Relaxed surfaces of Bi2TlSe4 (R-3m)

Miller indices refer to the conventional cell with roughly a = 4.2 Å, c = 38.9 Å. A slab's termination, or an adsorbate's site, needn't be the most stable one. Unless it was free, the lattice is the bulk crystal's, which may come from another functional.

A (0001) slab (2 Bi, 4 Se and 1 Tl atoms), relaxed in RPBE:
7
Lattice="4.1654 0 0 -2.0827 3.6073 0 0 0 25.1366" pbc="T T F"
Se 0 0 7.051
Bi 0 2.405 8.663
Se 2.083 1.202 10.59
Tl 0 0 12.568
Se 0 2.405 14.546
Bi 2.083 1.202 16.473
Se 0 0 18.086

A (0001) slab with CO added as an adsorbate (6 Bi, 1 C, 1 O, 12 Se and 3 Tl atoms), relaxed in RPBE with the first 15 atoms held:
23
Lattice="0 7.2147 0 -6.2481 3.6073 0 0 0 25.1366" pbc="T T F"
Se 0 0 5.801
Se -2.083 3.607 5.801
Se -4.165 7.215 5.801
Bi -4.165 2.405 7.413
Bi 0 2.405 7.413
Bi -2.083 6.012 7.413
Se -2.083 1.202 9.34
Se -4.165 4.81 9.34
Se 0 4.81 9.34
Tl 0 0 11.318
Tl -2.083 3.607 11.318
Tl -4.165 7.215 11.318
Se -4.165 2.405 13.296
Se 0 2.405 13.296
Se -2.083 6.012 13.296
Bi -2.083 1.202 15.221
Bi -4.165 4.811 15.22
Bi 0.001 4.809 15.221
Se 0 0 16.834
Se -2.082 3.608 16.834
Se -4.166 7.213 16.834
C -4.118 9.482 20.962
O -4.569 2.967 21.741

A (0001) slab with CO added as an adsorbate (6 Bi, 1 C, 1 O, 12 Se and 3 Tl atoms), relaxed in RPBE with the first 15 atoms held:
23
Lattice="0 7.2147 0 -6.2481 3.6073 0 0 0 25.1366" pbc="T T F"
Se 0 0 5.801
Se -2.083 3.607 5.801
Se -4.165 7.215 5.801
Bi -4.165 2.405 7.413
Bi 0 2.405 7.413
Bi -2.083 6.012 7.413
Se -2.083 1.202 9.34
Se -4.165 4.81 9.34
Se 0 4.81 9.34
Tl 0 0 11.318
Tl -2.083 3.607 11.318
Tl -4.165 7.215 11.318
Se -4.165 2.405 13.296
Se 0 2.405 13.296
Se -2.083 6.012 13.296
Bi -4.363 4.922 15.073
Bi -2.083 8.19 15.073
Bi -6.052 8.53 15.073
Se -4.166 7.213 16.801
Se -0.002 7.213 16.801
Se -2.481 3.331 20.332
C -1 4.192 20.514
O -6.241 8.383 20.639

A (0001) slab with CO2H added as an adsorbate (6 Bi, 1 C, 1 H, 2 O, 12 Se and 3 Tl atoms), relaxed in RPBE with the first 15 atoms held:
25
Lattice="0 7.2147 0 -6.2481 3.6073 0 0 0 25.1366" pbc="T T F"
Se 0 0 5.801
Se -2.083 3.607 5.801
Se -4.165 7.215 5.801
Bi -4.165 2.405 7.413
Bi 0 2.405 7.413
Bi -2.083 6.012 7.413
Se -2.083 1.202 9.34
Se -4.165 4.81 9.34
Se 0 4.81 9.34
Tl 0 0 11.318
Tl -2.083 3.607 11.318
Tl -4.165 7.215 11.318
Se -4.165 2.405 13.296
Se 0 2.405 13.296
Se -2.083 6.012 13.296
Bi -2.226 1.303 15.106
Bi -4.032 4.902 15.135
Bi -0.01 4.653 15.17
Se -6.235 3.614 16.839
Se -2.093 3.601 16.823
Se -4.171 7.207 16.831
H -5.69 5.34 18.805
C -6.128 10.691 18.882
O -5.825 4.642 19.477
O -0.079 6.052 19.453
